Relaxed point defects in NaLi5Ga8Sb2Te12 (P1)

Each is one defect in a periodic cell, named by the atoms that it adds and removes. Nearby atoms may have rearranged, and its site needn't be the most stable one. Unless it was free, the lattice is the bulk crystal's, which may come from another functional.

Na in place of one Sb atom (Ga16Li10Na3Sb3Te24, charge +2), loosely relaxed in r2SCAN:
56
Lattice="0.0169 -7.1636 9.125 6.8618 -9.4034 -0.0267 12.8755 9.3824 0.0464" pbc="T T T"
Ga 9.945 -0.048 0.083
Te 15.812 2.753 0.421
Te 5.987 3.254 0.453
Li 5.91 -1.948 0.552
Li 15.762 -2.085 0.768
Sb 8.901 -7.732 1.064
Sb 11.906 1.275 1.358
Na 14.953 5.371 1.431
Na 12.318 -3.369 1.547
Te 17.783 -0.33 1.603
Ga 7.637 -5.427 1.707
Te 7.915 -0.423 1.724
Ga 10.687 3.607 2.069
Te 4.055 -2.12 2.534
Li 3.99 -7.432 2.744
Li 6.948 1.945 2.652
Ga 6.537 -11.077 2.923
Te 9.612 -4.101 2.882
Ga 9.967 -9.165 3.14
Te 14.576 -2.151 3.275
Te 12.512 5.214 3.297
Ga 12.904 -0.092 3.529
Te 5.855 -5.751 3.62
Ga 8.837 -1.771 3.769
Te 15.764 -5.997 3.953
Te 11.768 -7.801 4.429
Te 14.704 1.699 4.466
Ga 5.128 -3.402 4.582
Te 7.827 -9.722 4.719
Li 10.826 -5.316 5.14
Te 10.836 -0.596 5.069
Li 1.008 -5.232 5.345
Ga 15.458 -3.753 5.422
Na 4.716 -10.521 5.617
Li 6.944 -7.169 5.669
Sb 7.045 -2.07 5.777
Li 9.771 1.76 5.975
Te 3.138 -3.889 6.261
Ga 12.606 -9.221 6.523
Te 13.06 -4.164 6.491
Ga 2.491 -8.224 6.799
Te 18.67 -6.024 6.903
Li 8.69 -11.037 7.03
Te 8.969 -5.918 7.099
Li 11.931 -1.804 7.265
Ga 17.316 -3.836 7.471
Te 4.839 -7.548 7.579
Te 14.559 -7.961 7.767
Ga 7.956 -3.613 7.834
Te 10.672 -9.568 8.276
Ga 4.018 -5.083 8.392
Te 13.729 0.082 8.437
Ga 13.732 -5.599 8.543
Te 6.432 -11.604 8.569
Ga 6.905 -16.223 9.057
Te 9.878 -2.247 9.072

Na in place of one Sb atom (Ga16Li10Na3Sb3Te24, charge +4), relaxed in r2SCAN:
56
Lattice="0.0169 -7.1636 9.125 6.8618 -9.4034 -0.0267 12.8755 9.3824 0.0464" pbc="T T T"
Ga 10.044 0.034 0.144
Na 9.838 -5.228 0.212
Te 5.897 2.956 0.324
Te 15.74 3.068 0.434
Li 6.066 -1.847 0.59
Li 15.743 -1.948 0.684
Sb 11.944 1.461 1.254
Na 12.245 -3.674 1.419
Na 1.997 -3.726 1.506
Te 8.057 -0.508 1.775
Te 17.801 -0.496 1.777
Ga 10.664 3.706 2.01
Ga 7.365 -4.817 2.353
Te 4.23 -2.195 2.611
Li 6.848 1.734 2.587
Li 16.82 1.897 2.577
Te 14.118 -2.08 2.8
Te 9.679 -4.116 3.2
Te 12.57 5.071 3.231
Ga 12.851 0.116 3.395
Te 8.687 3.425 3.703
Ga 18.681 -1.951 3.783
Ga 10.128 -9.65 3.889
Ga 8.963 -1.615 3.935
Te 5.696 -5.821 3.951
Te 14.805 1.591 4.406
Te 11.802 -7.843 4.527
Ga 14.943 -3.651 4.729
Te 7.741 -9.721 4.751
Ga 5.124 -3.367 4.781
Te 10.883 -0.306 5.105
Li 1.044 -5.452 5.242
Li 10.761 -5.479 5.35
Sb 16.883 -2.181 5.799
Li 9.794 2.12 5.79
Li 6.998 -7.324 5.874
Sb 7.102 -2.033 5.876
Te 12.919 -4.135 6.318
Te 3.008 -3.894 6.329
Ga 15.653 0.151 6.369
Ga 12.818 -9.131 6.637
Te 18.774 -5.906 7.004
Li 8.69 -10.696 7.079
Te 8.913 -5.944 7.202
Li 11.832 -1.826 7.155
Te 4.818 -7.947 7.508
Te 14.747 -7.749 7.696
Ga 4.529 -5.464 7.699
Ga 17.675 -3.675 7.896
Ga 8.04 -3.578 7.874
Te 13.828 -0.243 8.236
Te 10.798 -9.477 8.293
Ga 13.795 -5.419 8.411
Ga 12.428 1.775 8.842
Te 6.801 -11.635 9.013
Te 9.846 -2.123 9.038

Na in place of one Sb atom (Ga16Li10Na3Sb3Te24, charge -2), relaxed in r2SCAN:
56
Lattice="0.0169 -7.1636 9.125 6.8618 -9.4034 -0.0267 12.8755 9.3824 0.0464" pbc="T T T"
Ga 9.997 -0.018 0.156
Te 15.705 2.972 0.278
Te 5.963 3.105 0.502
Li 5.968 -1.984 0.628
Li 15.757 -2.01 0.795
Sb 8.858 -7.915 1.117
Na 14.898 5.688 1.086
Sb 11.923 1.396 1.267
Te 17.826 -0.38 1.579
Na 12.314 -3.584 1.738
Te 7.966 -0.516 1.789
Ga 7.739 -5.579 1.935
Ga 10.699 3.667 2.135
Li 16.768 1.927 2.517
Te 4.085 -2.221 2.607
Li 7.104 1.897 2.764
Te 12.64 5.314 2.97
Te 9.665 -4.208 3.142
Ga 9.892 -9.307 3.239
Te 14.467 -2.064 3.277
Ga 12.976 0.115 3.394
Te 5.819 -5.896 3.735
Ga 18.483 -1.779 3.715
Te 15.711 -5.765 3.844
Ga 8.916 -1.787 3.874
Te 14.703 1.879 4.343
Te 11.752 -7.893 4.462
Ga 5.107 -3.526 4.673
Te 7.773 -9.774 4.796
Te 10.871 -0.467 5.026
Li 0.86 -5.136 5.169
Ga 16.398 -1.887 5.235
Li 10.875 -5.424 5.384
Li 6.876 -7.287 5.847
Sb 7.034 -2.135 5.827
Li 9.731 1.948 5.779
Te 13.102 -4.209 6.256
Te 3.086 -3.93 6.341
Ga 15.614 0.315 6.277
Ga 12.701 -9.222 6.58
Na 5.604 -10.247 6.687
Te 18.627 -5.889 6.869
Li 11.881 -1.969 7.13
Li 8.808 -10.98 7.172
Te 8.897 -5.976 7.179
Ga 17.093 -3.695 7.178
Te 4.687 -7.646 7.613
Te 14.647 -7.897 7.729
Ga 7.958 -3.622 7.917
Te 13.659 0.067 8.037
Te 10.814 -9.556 8.41
Ga 13.677 -5.483 8.358
Ga 3.955 -5.23 8.443
Ga 6.873 -16.409 8.935
Te 6.678 -11.707 8.886
Te 9.853 -2.219 9.044

Na in place of one Sb atom (Ga16Li10Na3Sb3Te24, charge -4), loosely relaxed in r2SCAN:
56
Lattice="0.0169 -7.1636 9.125 6.8618 -9.4034 -0.0267 12.8755 9.3824 0.0464" pbc="T T T"
Ga 9.969 0.052 0.055
Te 15.772 2.897 0.41
Te 5.934 3.118 0.431
Li 5.931 -1.966 0.56
Li 15.657 -1.902 0.72
Sb 8.867 -7.943 1.16
Na 2.109 -3.767 1.15
Sb 11.867 1.489 1.157
Na 12.099 -3.555 1.418
Te 7.972 -0.529 1.711
Te 17.811 -0.485 1.671
Ga 7.811 -5.556 1.997
Ga 10.695 3.745 2.036
Te 4.15 -2.186 2.634
Li 7.129 1.919 2.636
Li 16.765 1.8 2.65
Te 14.103 -2.09 2.929
Te 12.655 5.225 2.991
Te 9.745 -4.144 3.211
Ga 12.866 0.12 3.23
Ga 9.893 -9.271 3.325
Te 15.69 -5.703 3.74
Te 5.855 -5.919 3.802
Ga 18.303 -1.953 3.885
Ga 8.913 -1.733 3.863
Te 11.849 -7.78 4.376
Te 14.658 1.675 4.382
Ga 5.082 -3.554 4.687
Te 7.763 -9.826 4.798
Te 10.804 -0.307 4.972
Li 13.745 4.053 5.211
Ga 16.09 -2.646 5.311
Li 10.963 -5.359 5.39
Sb 6.996 -2.079 5.783
Li 9.776 2.131 5.754
Li 6.836 -7.383 5.917
Te 13.183 -4.037 6.232
Ga 15.521 -0.13 6.228
Te 3.053 -3.982 6.339
Ga 12.73 -9.114 6.476
Na 5.44 -10.367 6.602
Te 18.732 -5.953 7.018
Li 8.747 -11.021 7.104
Te 8.873 -5.899 7.095
Li 11.819 -1.834 7.065
Ga 17.436 -3.628 7.471
Te 14.652 -7.781 7.631
Te 4.611 -7.738 7.608
Ga 7.925 -3.549 7.867
Te 10.742 -9.454 8.195
Te 13.648 -0.084 8.176
Ga 13.733 -5.354 8.339
Ga 3.935 -5.343 8.431
Te 6.726 -11.7 8.961
Te 9.805 -2.117 8.969
Ga 12.903 2.23 9.127

Na in place of one Sb atom (Ga16Li10Na3Sb3Te24, charge +3, atomic moments summing to 0.5 μB), relaxed in r2SCAN:
56
Lattice="0.0169 -7.1636 9.125 6.8618 -9.4034 -0.0267 12.8755 9.3824 0.0464" pbc="T T T"
Ga 10.065 0.01 0.146
Na 9.713 -5.355 0.346
Te 5.902 2.951 0.307
Te 15.766 3.065 0.415
Li 6.132 -1.944 0.57
Li 15.735 -1.963 0.669
Sb 11.959 1.465 1.242
Na 12.198 -3.703 1.432
Na 2.014 -3.738 1.51
Te 8.105 -0.569 1.792
Te 17.773 -0.491 1.771
Ga 10.677 3.715 1.987
Li 4.01 -7.427 2.541
Ga 7.185 -4.185 2.478
Te 4.267 -2.237 2.634
Li 6.852 1.676 2.554
Te 14.085 -2.066 2.766
Te 9.757 -4.163 3.241
Te 12.567 5.085 3.232
Ga 12.873 0.152 3.4
Te 8.668 3.447 3.651
Ga 18.671 -1.931 3.786
Ga 10.124 -9.698 3.885
Te 5.78 -5.861 3.947
Ga 9.085 -1.706 3.935
Te 14.843 1.607 4.397
Te 11.806 -7.885 4.513
Te 7.731 -9.706 4.742
Ga 14.927 -3.628 4.696
Ga 5.107 -3.492 4.809
Te 10.908 -0.251 5.111
Li 1.031 -5.456 5.271
Li 10.777 -5.522 5.361
Sb 16.865 -2.181 5.788
Sb 7.11 -2.081 5.824
Li 9.735 2.134 5.755
Li 6.973 -7.32 5.917
Te 12.923 -4.142 6.311
Te 2.95 -3.853 6.376
Ga 15.669 0.168 6.377
Ga 12.822 -9.192 6.619
Te 18.712 -5.925 6.973
Li 8.638 -10.676 7.113
Li 11.861 -1.808 7.132
Te 8.925 -5.958 7.219
Te 4.79 -7.928 7.576
Te 14.733 -7.768 7.679
Ga 4.51 -5.431 7.667
Ga 8.038 -3.578 7.848
Ga 17.714 -3.641 7.883
Te 10.801 -9.504 8.287
Te 13.831 -0.221 8.25
Ga 13.819 -5.418 8.403
Ga 12.39 1.786 8.829
Te 6.83 -11.686 8.956
Te 9.86 -2.123 9.01

Na in place of one Sb atom (Ga16Li10Na3Sb3Te24, charge -1, atomic moments summing to 0.6 μB), relaxed in r2SCAN:
56
Lattice="0.0169 -7.1636 9.125 6.8618 -9.4034 -0.0267 12.8755 9.3824 0.0464" pbc="T T T"
Ga 9.969 -0.021 0.142
Te 15.715 2.963 0.293
Te 5.952 3.099 0.478
Li 5.969 -1.984 0.634
Li 15.757 -1.991 0.75
Sb 8.865 -7.912 1.125
Na 14.919 5.693 1.07
Sb 11.877 1.408 1.283
Te 17.822 -0.399 1.57
Na 12.298 -3.591 1.709
Te 7.955 -0.495 1.793
Ga 7.732 -5.583 1.945
Ga 10.696 3.743 2.126
Li 16.792 1.919 2.534
Te 4.087 -2.222 2.605
Li 7.045 1.909 2.747
Te 12.658 5.315 2.975
Te 9.66 -4.2 3.135
Ga 9.891 -9.316 3.23
Te 14.495 -2.091 3.246
Ga 12.949 0.097 3.402
Te 5.818 -5.896 3.742
Ga 18.506 -1.766 3.721
Te 15.702 -5.792 3.885
Ga 8.891 -1.791 3.865
Te 14.713 1.817 4.339
Te 11.739 -7.898 4.459
Ga 5.106 -3.525 4.668
Te 7.776 -9.772 4.793
Te 10.86 -0.469 5.018
Li 0.884 -5.164 5.174
Ga 16.422 -1.892 5.236
Li 10.874 -5.424 5.365
Li 6.875 -7.283 5.843
Sb 7.027 -2.128 5.825
Li 9.778 1.95 5.868
Te 13.145 -4.22 6.208
Te 3.081 -3.935 6.325
Ga 15.609 0.309 6.323
Ga 12.683 -9.219 6.573
Na 5.629 -10.236 6.693
Te 18.671 -5.896 6.893
Li 11.877 -1.968 7.128
Li 8.807 -10.988 7.171
Te 8.904 -5.974 7.161
Ga 17.174 -3.679 7.252
Te 4.676 -7.655 7.614
Te 14.612 -7.846 7.707
Ga 7.945 -3.634 7.897
Te 13.632 0.052 8.032
Te 10.806 -9.55 8.407
Ga 13.657 -5.437 8.388
Ga 3.937 -5.23 8.43
Te 6.674 -11.717 8.887
Ga 6.897 -16.411 8.97
Te 9.844 -2.209 9.021

Na in place of one Sb atom (Ga16Li10Na3Sb3Te24, charge -3, atomic moments summing to 0.6 μB), loosely relaxed in r2SCAN:
56
Lattice="0.0169 -7.1636 9.125 6.8618 -9.4034 -0.0267 12.8755 9.3824 0.0464" pbc="T T T"
Ga 9.99 0.011 0.118
Te 15.742 2.945 0.367
Te 5.963 3.087 0.469
Li 5.955 -1.965 0.591
Li 15.703 -1.938 0.752
Sb 8.877 -7.923 1.141
Sb 11.895 1.457 1.21
Na 14.936 5.654 1.166
Na 12.251 -3.586 1.594
Te 17.821 -0.422 1.626
Te 7.977 -0.529 1.761
Ga 7.803 -5.555 1.973
Ga 10.688 3.714 2.079
Te 4.133 -2.206 2.622
Li 16.778 1.878 2.598
Li 7.126 1.899 2.718
Te 12.636 5.274 2.991
Te 14.297 -2.041 3.11
Te 9.734 -4.17 3.197
Ga 9.894 -9.3 3.275
Ga 12.926 0.145 3.313
Te 5.862 -5.907 3.774
Te 15.691 -5.719 3.779
Ga 18.362 -1.868 3.797
Ga 8.937 -1.754 3.881
Te 11.796 -7.852 4.432
Te 14.686 1.804 4.382
Ga 5.114 -3.542 4.682
Te 7.77 -9.811 4.791
Te 10.84 -0.351 5.004
Li 0.861 -5.21 5.183
Ga 16.235 -2.216 5.336
Li 10.958 -5.392 5.41
Sb 7.031 -2.11 5.812
Li 9.741 2.074 5.764
Li 6.879 -7.34 5.879
Te 13.173 -4.084 6.25
Te 3.086 -3.952 6.34
Ga 15.569 0.131 6.268
Ga 12.719 -9.175 6.539
Na 5.538 -10.305 6.626
Te 18.682 -5.91 6.963
Li 8.787 -10.995 7.129
Te 8.903 -5.943 7.141
Li 11.854 -1.873 7.091
Ga 17.34 -3.615 7.411
Te 4.657 -7.699 7.606
Te 14.646 -7.823 7.677
Ga 7.954 -3.592 7.896
Te 13.664 -0.001 8.124
Te 10.79 -9.516 8.324
Ga 13.708 -5.399 8.348
Ga 3.953 -5.289 8.434
Te 6.701 -11.701 8.924
Ga 6.894 -16.474 9.004
Te 9.832 -2.155 8.999

Na in place of one Ga atom (Ga15Li10Na3Sb4Te24, charge -1, atomic moments summing to 0.6 μB), relaxed in r2SCAN:
56
Lattice="0.0169 -7.1636 9.125 6.8618 -9.4034 -0.0267 12.8755 9.3824 0.0464" pbc="T T T"
Ga 10.145 0.079 0.021
Ga 6.986 -9.307 0.111
Te 6.008 3.059 0.343
Te 15.854 2.967 0.421
Li 5.909 -1.837 0.648
Li 15.765 -1.792 0.71
Sb 8.937 -7.859 1.203
Sb 12.035 1.474 1.196
Na 11.931 -3.716 1.253
Na 14.756 5.521 1.418
Te 8.09 -0.47 1.642
Te 17.924 -0.527 1.845
Ga 7.76 -5.545 1.975
Na 10.672 4.101 2.019
Te 3.991 -2.133 2.572
Li 7.05 1.876 2.556
Te 14.035 -2.301 2.712
Li 16.837 1.81 2.656
Te 9.684 -4.164 3.136
Ga 12.91 -0.005 3.23
Ga 9.839 -9.244 3.348
Te 12.793 5.339 3.558
Te 5.809 -5.868 3.729
Ga 8.913 -1.732 3.777
Ga 5.991 -11.091 3.968
Te 15.494 -5.915 4.024
Te 11.838 -7.82 4.307
Te 14.771 1.488 4.427
Ga 5.018 -3.497 4.57
Ga 14.904 -3.562 4.878
Te 10.877 -0.371 4.904
Te 7.83 -9.528 5.05
Li 10.959 -5.4 5.246
Li 1.108 -5.492 5.374
Sb 6.972 -2.089 5.636
Li 10.087 2.092 5.842
Li 6.868 -7.122 5.901
Sb 16.88 -2.058 5.87
Te 3.106 -3.975 6.346
Ga 12.773 -9.146 6.393
Te 12.892 -3.927 6.521
Ga 15.699 0.25 6.566
Li 8.813 -11.029 7.092
Te 9.002 -5.85 7.069
Te 18.856 -5.878 7.178
Li 11.784 -1.556 7.184
Te 14.785 -7.785 7.461
Te 4.79 -7.717 7.609
Ga 7.913 -3.542 7.702
Ga 17.817 -3.566 7.894
Te 10.806 -9.424 8.1
Te 13.749 -0.003 8.305
Ga 13.865 -5.497 8.414
Ga 3.986 -5.342 8.4
Te 9.584 -1.869 8.7
Te 6.823 -11.465 8.981

Li in place of one Te atom (Ga16Li11Na2Sb4Te23, charge +1), relaxed in r2SCAN:
56
Lattice="0.0169 -7.1636 9.125 6.8618 -9.4034 -0.0267 12.8755 9.3824 0.0464" pbc="T T T"
Ga 6.726 -8.768 0.032
Ga 9.915 0.071 0.118
Te 5.908 3.101 0.423
Te 15.765 3.289 0.454
Li 15.71 -1.907 0.726
Li 5.792 -1.992 0.758
Na 14.328 6.11 0.98
Sb 8.894 -7.808 1.281
Sb 11.869 1.482 1.293
Na 11.84 -3.71 1.428
Te 17.886 -0.563 1.731
Te 7.915 -0.51 1.76
Ga 7.804 -5.481 2.126
Ga 10.745 3.798 2.119
Li 16.858 1.783 2.479
Li 6.934 1.872 2.615
Te 3.869 -2.318 2.692
Te 13.97 -2.203 2.777
Ga 9.74 -9.357 3.378
Li 2.731 -5.064 3.379
Te 9.648 -4.12 3.367
Ga 12.846 0.075 3.369
Te 12.683 5.141 3.406
Te 5.768 -5.87 3.828
Te 15.641 -5.853 3.825
Ga 8.832 -1.694 3.893
Ga 18.709 -1.762 3.998
Te 14.884 1.52 4.326
Te 11.736 -7.921 4.378
Ga 5.064 -3.49 4.779
Ga 14.993 -3.482 4.848
Te 10.787 -0.33 5.032
Te 7.753 -9.709 5.063
Li 10.922 -5.501 5.366
Li 9.63 1.984 5.832
Li 13.639 3.536 5.756
Sb 6.985 -2.013 5.882
Li 6.819 -7.255 5.961
Sb 16.982 -2.219 6.042
Te 2.964 -4.1 6.372
Te 12.932 -3.969 6.446
Ga 15.766 0.268 6.538
Ga 12.654 -9.088 6.568
Te 8.91 -5.87 7.145
Li 8.793 -11.089 7.193
Li 11.783 -1.609 7.223
Te 4.778 -7.757 7.743
Te 14.612 -7.698 7.745
Te 13.428 0.634 7.829
Ga 7.934 -3.564 7.913
Ga 5.301 -13.615 8.252
Te 10.698 -9.414 8.274
Ga 3.936 -5.376 8.468
Ga 13.798 -5.306 8.527
Te 6.823 -11.575 9.088
Te 9.816 -2.109 9.101

Li in place of one Te atom (Ga16Li11Na2Sb4Te23, charge +3), relaxed in r2SCAN:
56
Lattice="0.0169 -7.1636 9.125 6.8618 -9.4034 -0.0267 12.8755 9.3824 0.0464" pbc="T T T"
Ga 9.998 0.096 0.085
Te 16.003 2.821 0.253
Te 5.997 3.159 0.425
Li 15.902 -1.842 0.556
Ga 7.356 -9.531 0.654
Li 5.928 -1.856 0.729
Sb 11.935 1.595 1.177
Sb 9.104 -7.763 1.308
Na 14.831 5.399 1.312
Na 12.02 -3.648 1.493
Te 8.01 -0.392 1.772
Te 17.924 -0.408 1.781
Ga 10.721 3.892 1.967
Ga 7.713 -5.557 2.109
Te 4.004 -2.239 2.633
Te 14.175 -2.014 2.623
Li 6.896 1.92 2.606
Li 3.943 -7.443 2.689
Te 9.634 -4.138 3.19
Ga 12.858 0.138 3.223
Te 12.561 5.306 3.243
Ga 9.932 -9.331 3.401
Te 15.638 -5.764 3.676
Te 5.798 -5.856 3.849
Ga 8.774 -1.768 3.835
Ga 5.945 -11.038 3.873
Te 11.819 -7.876 4.468
Te 14.652 1.687 4.524
Ga 5.102 -3.454 4.698
Ga 14.949 -3.445 4.69
Li 1.393 -5.098 4.909
Te 10.877 -0.41 4.916
Te 7.845 -9.651 5.004
Li 10.851 -5.467 5.255
Li 9.083 1.596 5.322
Sb 16.832 -1.89 5.744
Sb 7.012 -2.04 5.846
Li 6.92 -7.222 5.908
Li 12.454 1.422 6.217
Te 12.931 -3.957 6.277
Te 3.137 -3.873 6.433
Ga 2.914 -8.943 6.523
Ga 12.672 -9.153 6.604
Li 8.877 -10.934 7.141
Te 8.96 -5.868 7.126
Li 11.807 -1.687 7.161
Te 14.646 -7.728 7.644
Te 4.854 -7.664 7.684
Ga 7.966 -3.57 7.852
Ga 4.744 -12.316 7.956
Ga 13.79 -5.344 8.293
Te 13.737 0.089 8.252
Te 10.76 -9.42 8.355
Ga 4.067 -5.275 8.411
Te 6.911 -11.503 9.004
Te 9.833 -2.061 8.955

Li in place of one Te atom (Ga16Li11Na2Sb4Te23, charge -1), relaxed in r2SCAN:
56
Lattice="0.0169 -7.1636 9.125 6.8618 -9.4034 -0.0267 12.8755 9.3824 0.0464" pbc="T T T"
Ga 9.976 0.068 0.124
Te 15.948 3.077 0.391
Te 5.841 3.139 0.48
Li 6.022 -1.844 0.555
Li 15.637 -1.83 0.687
Sb 8.889 -7.859 1.063
Sb 11.928 1.562 1.207
Na 2.104 -3.693 1.312
Ga 8.31 -5.159 1.748
Te 17.877 -0.472 1.664
Na 11.122 -3.898 1.804
Te 8.157 -0.652 1.839
Ga 10.731 3.87 1.991
Li 4.245 -7.42 2.582
Te 13.658 -2.264 2.557
Te 4.208 -2.107 2.608
Li 6.975 1.724 2.555
Ga 9.826 -9.272 3.148
Te 12.661 5.245 3.161
Ga 12.841 0.13 3.353
Te 6.152 -5.65 3.637
Te 15.636 -5.87 3.707
Ga 18.753 -1.727 3.78
Ga 9.364 -2.135 3.928
Te 11.719 -7.796 4.35
Te 14.895 1.518 4.296
Li 8.642 -4.695 4.407
Ga 14.902 -3.474 4.549
Ga 5.217 -3.404 4.697
Te 7.834 -9.716 4.854
Te 10.853 -0.113 5.033
Li 1.092 -5.459 5.165
Li 6.855 -7.275 5.728
Sb 16.859 -2.076 5.684
Sb 7.131 -1.925 5.779
Li 9.859 2.268 5.879
Li 11.211 -5.793 6.004
Te 3.16 -3.992 6.254
Te 12.999 -3.875 6.382
Ga 12.691 -9.094 6.497
Ga 15.755 0.267 6.455
Li 8.885 -11.021 7.012
Te 18.86 -5.88 7.018
Li 11.786 -1.528 7.129
Te 8.783 -5.782 7.158
Te 4.851 -7.74 7.517
Te 14.644 -7.644 7.6
Ga 17.862 -3.556 7.739
Ga 7.797 -3.401 7.925
Te 13.812 -0.054 8.187
Te 10.781 -9.407 8.273
Ga 3.965 -5.391 8.346
Ga 13.886 -5.268 8.441
Te 6.831 -11.448 8.774
Te 9.788 -2.028 9.012
Ga 0.178 -7.108 9.095

Li in place of one Te atom (Ga16Li11Na2Sb4Te23, charge -3), relaxed in r2SCAN:
56
Lattice="0.0169 -7.1636 9.125 6.8618 -9.4034 -0.0267 12.8755 9.3824 0.0464" pbc="T T T"
Ga 9.921 -0.123 0.276
Te 5.96 3.069 0.349
Te 15.906 3.175 0.41
Li 15.626 -1.865 0.581
Li 5.988 -1.758 0.59
Sb 8.756 -7.759 0.877
Sb 11.902 1.504 1.235
Na 2.291 -3.49 1.385
Te 17.851 -0.454 1.629
Ga 8.327 -4.979 1.687
Te 8.022 -0.532 1.998
Ga 10.757 3.831 1.999
Na 11.327 -4.173 2.13
Li 4.268 -7.354 2.575
Te 13.739 -2.253 2.578
Li 6.775 1.853 2.665
Te 4.287 -1.807 2.752
Ga 9.722 -8.982 3.026
Te 12.71 5.284 3.104
Ga 12.832 0.12 3.379
Te 6.206 -5.598 3.642
Te 15.652 -5.865 3.731
Te 11.174 -6.919 3.784
Ga 9.3 -2.297 3.815
Ga 18.764 -1.696 3.759
Te 14.883 1.557 4.308
Li 9.082 -5.124 4.363
Ga 14.888 -3.484 4.596
Ga 5.358 -3.336 4.739
Te 7.826 -9.64 4.822
Te 10.842 -0.214 5.027
Li 1.061 -5.399 5.181
Sb 16.851 -2.062 5.666
Li 6.897 -7.204 5.765
Sb 7.284 -1.945 5.853
Li 9.701 2.12 5.923
Te 3.194 -3.918 6.197
Ga 12.185 -9.273 6.322
Li 11.764 -6.46 6.336
Te 12.949 -3.951 6.371
Ga 15.77 0.291 6.44
Te 18.706 -5.875 6.929
Li 8.939 -10.922 7.041
Li 11.812 -1.588 7.134
Te 9.06 -6.007 7.162
Te 4.846 -7.697 7.501
Te 14.427 -7.675 7.598
Ga 17.819 -3.519 7.736
Ga 7.946 -3.631 7.785
Te 13.829 -0.064 8.18
Ga 3.954 -5.33 8.296
Ga 13.883 -5.292 8.476
Te 6.767 -11.351 8.686
Te 10.737 -9.668 8.747
Ga 0.111 -7.086 8.974
Te 9.812 -2.113 9.01

Li in place of one Te atom (Ga16Li11Na2Sb4Te23, charge +2, atomic moments summing to 0.5 μB), relaxed in r2SCAN:
56
Lattice="0.0169 -7.1636 9.125 6.8618 -9.4034 -0.0267 12.8755 9.3824 0.0464" pbc="T T T"
Ga 9.995 0.093 0.082
Te 16.005 2.848 0.266
Te 5.998 3.125 0.402
Li 15.9 -1.887 0.654
Li 5.932 -1.83 0.679
Ga 0.689 -0.577 1.118
Sb 11.935 1.58 1.179
Sb 9.034 -7.787 1.255
Na 14.947 5.499 1.27
Na 11.964 -3.702 1.448
Te 17.869 -0.341 1.734
Te 8.01 -0.386 1.774
Ga 10.773 3.901 1.956
Ga 7.734 -5.57 2.087
Te 4.052 -2.141 2.632
Te 14.075 -2.059 2.647
Li 6.943 1.952 2.61
Li 3.947 -7.408 2.708
Te 12.62 5.367 3.138
Te 9.626 -4.122 3.204
Ga 12.846 0.148 3.248
Ga 9.966 -9.2 3.352
Te 15.7 -5.751 3.687
Ga 5.89 -10.988 3.772
Te 5.81 -5.817 3.836
Ga 8.783 -1.747 3.851
Te 11.888 -7.838 4.494
Te 14.629 1.723 4.509
Ga 5.093 -3.423 4.675
Ga 14.954 -3.442 4.703
Te 7.833 -9.63 4.921
Li 1.239 -5.074 4.996
Te 10.863 -0.385 4.95
Li 10.845 -5.468 5.257
Li 9.066 1.617 5.369
Sb 16.841 -1.876 5.715
Li 6.887 -7.242 5.898
Sb 7.007 -2.037 5.85
Te 12.941 -4.022 6.276
Li 12.487 1.427 6.289
Te 3.126 -3.866 6.4
Ga 2.863 -8.966 6.51
Ga 12.693 -9.143 6.62
Li 8.832 -10.917 7.069
Te 8.947 -5.887 7.116
Li 11.848 -1.732 7.141
Te 14.666 -7.757 7.717
Te 4.807 -7.655 7.654
Ga 7.97 -3.576 7.843
Ga 4.73 -12.303 7.936
Te 13.731 -0.016 8.176
Te 10.734 -9.424 8.323
Ga 13.807 -5.358 8.321
Ga 4.008 -5.27 8.418
Te 9.85 -2.077 8.941
Te 6.903 -11.496 8.982

Li in place of one Te atom (Ga16Li11Na2Sb4Te23, charge -2, atomic moments summing to 0.6 μB), relaxed in r2SCAN:
56
Lattice="0.0169 -7.1636 9.125 6.8618 -9.4034 -0.0267 12.8755 9.3824 0.0464" pbc="T T T"
Ga 9.913 -0.034 0.211
Te 5.897 3.051 0.412
Te 15.927 3.194 0.42
Li 6.002 -1.782 0.54
Li 15.618 -1.835 0.628
Sb 8.807 -7.796 0.938
Sb 11.898 1.539 1.222
Na 2.19 -3.509 1.37
Te 17.838 -0.437 1.635
Ga 8.344 -5.038 1.674
Te 8.072 -0.614 1.941
Na 11.282 -4.152 1.991
Ga 10.72 3.851 1.995
Li 4.275 -7.349 2.591
Te 13.687 -2.266 2.561
Te 4.276 -1.898 2.686
Li 6.809 1.764 2.665
Ga 9.757 -9.079 3.073
Te 12.664 5.273 3.122
Ga 12.823 0.119 3.361
Te 6.262 -5.59 3.615
Te 15.619 -5.878 3.719
Ga 18.728 -1.703 3.753
Ga 9.331 -2.296 3.851
Te 11.309 -7.192 4.08
Li 9.144 -5.197 4.344
Te 14.872 1.546 4.287
Ga 14.868 -3.491 4.582
Ga 5.319 -3.359 4.699
Te 7.808 -9.672 4.81
Te 10.832 -0.195 5.011
Li 1.057 -5.418 5.164
Li 6.886 -7.225 5.733
Sb 16.832 -2.066 5.668
Sb 7.247 -1.952 5.802
Li 9.77 2.166 5.891
Te 3.195 -3.96 6.189
Ga 12.502 -9.141 6.36
Te 12.926 -3.922 6.368
Ga 15.74 0.281 6.429
Li 11.657 -6.354 6.642
Li 8.906 -10.974 6.977
Te 18.756 -5.866 6.961
Li 11.784 -1.557 7.132
Te 8.918 -5.89 7.19
Te 4.841 -7.721 7.469
Te 14.512 -7.6 7.605
Ga 17.832 -3.519 7.731
Ga 7.87 -3.52 7.873
Te 13.803 -0.045 8.173
Ga 3.946 -5.373 8.291
Te 10.771 -9.521 8.455
Ga 13.887 -5.208 8.482
Te 6.808 -11.381 8.703
Ga 0.119 -7.083 9.021
Te 9.785 -2.056 9.02
